Relaxed structures: ScOBr on Cu2WS4

In the stack, the two sheets are strained by up to about 3% to share a cell.

The stack (Br24Cu12O24S24Sc24W6), relaxed in r2SCAN+rVV10:
114
Lattice="10.7214 0 0 0 15.9921 0 0 0 25.7895" pbc="T T F"
S 4.075 1.278 6.991
S 9.435 1.278 6.989
S 1.289 4.051 6.986
S 6.645 4.051 6.989
S 4.076 6.61 6.991
S 9.436 6.612 6.988
S 1.287 9.379 6.988
S 6.645 9.379 6.989
S 4.075 11.94 6.99
S 9.434 11.942 6.985
S 1.287 14.713 6.99
S 6.645 14.712 6.991
W 0 -0.001 8.292
Cu 2.68 -0.001 8.296
W 5.361 0 8.295
Cu 8.041 -0.001 8.294
Cu 0.001 2.664 8.288
Cu 5.361 2.665 8.293
W 0.002 5.331 8.287
Cu 2.68 5.33 8.294
W 5.361 5.33 8.293
Cu 8.04 5.332 8.291
Cu 0 7.995 8.295
Cu 5.361 7.996 8.296
Cu 2.681 10.66 8.293
W 5.361 10.66 8.292
Cu 8.041 10.661 8.29
W 10.72 10.661 8.286
Cu 5.36 13.327 8.294
Cu 10.72 13.327 8.29
S 1.281 1.283 9.596
S 6.647 1.28 9.596
S 9.435 4.046 9.576
S 4.074 4.051 9.595
S 1.282 6.606 9.603
S 6.647 6.606 9.603
S 4.076 9.385 9.605
S 9.435 9.386 9.593
S 1.282 11.942 9.585
S 6.654 11.94 9.586
S 4.078 14.715 9.606
S 9.438 14.708 9.595
Br 2.1 0.163 12.993
Br 5.667 0.167 12.994
Br 9.245 0.178 12.99
Br 2.094 4.168 12.982
Br 5.675 4.17 12.988
Br 9.243 4.171 13.013
Br 2.097 8.171 12.987
Br 5.67 8.17 12.988
Br 9.243 8.156 12.995
Br 2.104 12.165 13.003
Br 5.662 12.166 12.999
Br 9.246 12.162 12.979
Sc 0.311 0.171 14.97
Sc 3.884 0.17 14.971
Sc 7.456 0.172 14.969
Sc 0.311 4.169 14.972
Sc 3.884 4.168 14.967
Sc 7.456 4.169 14.974
Sc 0.311 8.167 14.97
Sc 3.884 8.167 14.969
Sc 7.457 8.167 14.97
Sc 0.31 12.165 14.969
Sc 3.884 12.165 14.975
Sc 7.457 12.165 14.968
O 0.31 2.17 15.603
O 3.885 2.17 15.602
O 7.457 2.169 15.603
O 0.31 6.168 15.603
O 3.885 6.168 15.602
O 7.457 6.168 15.603
O 0.309 10.166 15.602
O 3.885 10.165 15.604
O 7.458 10.166 15.601
O 0.309 14.164 15.602
O 3.885 14.164 15.605
O 7.458 14.164 15.601
O 2.096 0.17 16.163
O 5.671 0.171 16.165
O 9.245 0.17 16.163
O 2.098 4.168 16.161
O 5.669 4.168 16.164
O 9.246 4.168 16.167
O 2.097 8.166 16.161
O 5.67 8.166 16.163
O 9.245 8.167 16.163
O 2.095 12.164 16.164
O 5.672 12.164 16.166
O 9.245 12.164 16.161
Sc 2.097 2.169 16.796
Sc 5.671 2.169 16.796
Sc 9.244 2.169 16.796
Sc 2.097 6.168 16.796
Sc 5.671 6.167 16.796
Sc 9.244 6.167 16.796
Sc 2.096 10.166 16.796
Sc 5.672 10.165 16.796
Sc 9.244 10.165 16.795
Sc 2.096 14.164 16.796
Sc 5.672 14.164 16.796
Sc 9.244 14.164 16.795
Br 0.31 2.169 18.772
Br 3.884 2.168 18.772
Br 7.457 2.168 18.772
Br 0.31 6.167 18.772
Br 3.884 6.166 18.772
Br 7.457 6.167 18.772
Br 0.31 10.165 18.772
Br 3.884 10.164 18.772
Br 7.457 10.164 18.772
Br 0.31 14.163 18.772
Br 3.884 14.162 18.772
Br 7.457 14.162 18.772
